Relaxed structures: Pnma IrSi(011) on P63/mmc Ru(0001)

2 cells of IrSi(011) on 12 of Ru(0001), with [100] along [11-20]; the film is strained by −0.4% and −2.4% in the plane and +2.3% along its normal. The learned potential PET-MAD placed the film on the substrate, for up to three pairs of terminations. DFT then relaxed up to 6 Å on each side of the interface, with the rest of the substrate held and the rest of the film rigid, and the same atoms of each slab alone.

The interface (32 Ir, 72 Ru and 32 Si atoms), relaxed in r2SCAN+rVV10:
136
Lattice="-5.3983 0 0 0 -14.0253 0 0 0 35.84" pbc="T T F"
Ru -5.397 -12.468 6.538
Ru -2.698 -12.468 6.538
Ru -4.048 -10.131 6.538
Ru -1.349 -10.131 6.538
Ru -5.397 -7.793 6.538
Ru -2.698 -7.793 6.538
Ru -4.048 -5.455 6.538
Ru -1.349 -5.455 6.538
Ru -5.397 -3.118 6.538
Ru -2.698 -3.118 6.538
Ru -4.048 -0.78 6.538
Ru -1.349 -0.78 6.538
Ru -4.049 -13.246 8.59
Ru -1.349 -13.246 8.59
Ru -2.699 -10.908 8.59
Ru 0 -10.908 8.59
Ru -4.049 -8.571 8.59
Ru -1.349 -8.571 8.59
Ru -2.699 -6.233 8.59
Ru 0 -6.233 8.59
Ru -4.049 -3.896 8.59
Ru -1.349 -3.896 8.59
Ru -2.699 -1.558 8.59
Ru 0 -1.558 8.59
Ru -2.7 -12.468 10.742
Ru -0.001 -12.468 10.742
Ru -4.049 -10.13 10.742
Ru -1.35 -10.13 10.742
Ru -2.7 -7.793 10.742
Ru -0.001 -7.793 10.742
Ru -4.049 -5.455 10.742
Ru -1.35 -5.455 10.742
Ru -2.7 -3.118 10.742
Ru -0.001 -3.118 10.742
Ru -4.049 -0.78 10.742
Ru -1.35 -0.78 10.742
Ru -4.053 -13.25 12.865
Ru -1.336 -13.248 12.875
Ru -5.382 -10.895 12.884
Ru -2.695 -10.893 12.896
Ru -4.051 -8.565 12.892
Ru -1.344 -8.563 12.893
Ru -0.02 -6.252 12.869
Ru -2.702 -6.238 12.886
Ru -4.064 -3.892 12.871
Ru -1.358 -3.889 12.862
Ru -2.704 -1.555 12.888
Ru -0.009 -1.558 12.863
Ru -4.097 -5.487 14.946
Ru -2.694 -12.512 14.957
Ru -5.363 -12.448 14.976
Ru -4.036 -10.12 15.034
Ru -1.303 -10.12 15.01
Ru -1.358 -5.442 14.989
Ru -2.72 -3.131 14.988
Ru -0.039 -3.097 14.983
Ru -4.074 -0.813 14.994
Ru -1.349 -0.812 15.005
Ru -2.704 -7.802 15.061
Ru 0 -7.802 15.055
Ru -4.048 -13.296 17.006
Ru -1.308 -13.214 17
Ru -2.571 -11.008 16.985
Ru -2.737 -6.144 17.032
Ru -4.168 -3.957 16.984
Ru -1.323 -8.593 17.126
Ru -0.07 -6.237 17.098
Ru -1.356 -3.865 17.07
Ru -2.741 -1.57 17.127
Ru -0.023 -1.586 17.122
Ru -5.386 -10.969 17.177
Ru -4.076 -8.543 17.174
Si -2.453 -13.959 18.946
Si -3.12 -3.366 18.941
Si -3.396 -10.245 18.953
Si -2.394 -7.174 19.022
Ir -1.473 -11.877 19.436
Ir -4.158 -5.459 19.379
Ir -4.216 -12.405 19.557
Ir -1.436 -5.011 19.588
Ir -1.372 -1.985 19.632
Ir -4.12 -1.38 19.797
Ir -1.431 -9.105 19.856
Ir -4.15 -8.392 20.07
Si -5.128 -3.514 20.541
Si -0.484 -13.877 20.602
Si -5.16 -10.56 20.699
Si -0.486 -6.909 20.68
Si -3.171 -5.029 21.613
Si -3.152 -12.039 21.673
Si -2.449 -1.46 21.704
Si -2.46 -8.462 21.856
Ir -1.451 -3.515 22.395
Ir -1.457 -10.557 22.457
Ir -4.176 0.001 22.494
Ir -4.178 -6.967 22.552
Ir -4.158 -3.018 22.675
Ir -1.468 -13.557 22.784
Ir -4.156 -10.016 22.782
Ir -1.472 -6.503 22.822
Si -5.129 -12.072 23.598
Si -0.48 -8.552 23.623
Si -5.12 -4.999 23.597
Si -0.482 -1.571 23.59
Si -3.196 -13.622 24.651
Si -2.452 -10.116 24.651
Si -3.196 -6.61 24.651
Si -2.452 -3.103 24.651
Ir -1.481 -12.124 25.486
Ir -4.166 -8.617 25.486
Ir -1.481 -5.111 25.486
Ir -4.166 -1.605 25.486
Ir -4.176 -11.674 25.726
Ir -1.473 -8.169 25.726
Ir -4.176 -4.662 25.726
Ir -1.473 -1.156 25.726
Si -5.195 -13.667 26.575
Si -0.455 -10.16 26.575
Si -5.195 -6.654 26.575
Si -0.455 -3.148 26.575
Si -2.472 -11.747 27.65
Si -2.472 -4.734 27.65
Si -3.179 -8.241 27.652
Si -3.178 -1.228 27.652
Ir -1.415 -13.797 28.432
Ir -4.233 -10.289 28.429
Ir -1.415 -6.784 28.432
Ir -4.233 -3.277 28.429
Ir -4.138 -13.23 28.621
Ir -1.511 -9.721 28.624
Ir -4.138 -6.218 28.621
Ir -1.511 -2.708 28.624
Si -0.542 -11.766 29.281
Si -5.106 -8.262 29.28
Si -0.542 -4.754 29.281
Si -5.106 -1.249 29.28

The strained slab of Pnma IrSi(011) alone (32 Ir and 32 Si atoms), relaxed in r2SCAN+rVV10:
64
Lattice="-5.3983 0 0 0 -14.0253 0 0 0 24" pbc="T T F"
Si -2.431 -13.863 6.861
Si -3.223 -10.356 6.86
Si -2.431 -6.85 6.861
Si -3.223 -3.343 6.86
Ir -4.226 -12.39 7.442
Ir -1.428 -8.884 7.444
Ir -4.226 -5.378 7.442
Ir -1.428 -1.871 7.444
Ir -1.533 -11.847 7.67
Ir -4.121 -8.341 7.672
Ir -1.533 -4.834 7.67
Ir -4.121 -1.328 7.672
Si -0.465 -13.889 8.441
Si -5.19 -10.384 8.44
Si -0.465 -6.876 8.441
Si -5.19 -3.371 8.44
Si -3.202 -12.053 9.534
Si -2.452 -8.547 9.536
Si -3.202 -5.041 9.534
Si -2.452 -1.534 9.536
Ir -1.486 -10.56 10.39
Ir -4.168 -7.053 10.391
Ir -1.486 -3.547 10.39
Ir -4.168 -0.041 10.391
Ir -1.469 -13.584 10.608
Ir -4.185 -10.077 10.606
Ir -1.469 -6.571 10.608
Ir -4.185 -3.064 10.606
Si -5.14 -12.098 11.463
Si -0.513 -8.592 11.463
Si -5.14 -5.085 11.463
Si -0.513 -1.58 11.463
Si -3.199 -13.705 12.531
Si -2.455 -10.198 12.531
Si -3.199 -6.692 12.531
Si -2.455 -3.186 12.531
Ir -1.484 -12.206 13.366
Ir -4.169 -8.7 13.366
Ir -1.484 -5.194 13.366
Ir -4.169 -1.687 13.366
Ir -4.179 -11.757 13.607
Ir -1.476 -8.251 13.606
Ir -4.179 -4.745 13.607
Ir -1.476 -1.239 13.606
Si -5.198 -13.749 14.455
Si -0.458 -10.243 14.456
Si -5.198 -6.737 14.455
Si -0.458 -3.23 14.456
Si -2.475 -11.829 15.53
Si -3.182 -8.324 15.532
Si -2.475 -4.817 15.53
Si -3.182 -1.311 15.532
Ir -1.418 -13.879 16.312
Ir -4.236 -10.372 16.31
Ir -1.418 -6.867 16.312
Ir -4.236 -3.359 16.31
Ir -4.141 -13.313 16.502
Ir -1.514 -9.803 16.504
Ir -4.141 -6.3 16.502
Ir -1.514 -2.791 16.504
Si -0.545 -11.849 17.161
Si -5.109 -8.345 17.161
Si -0.545 -4.836 17.161
Si -5.109 -1.332 17.161
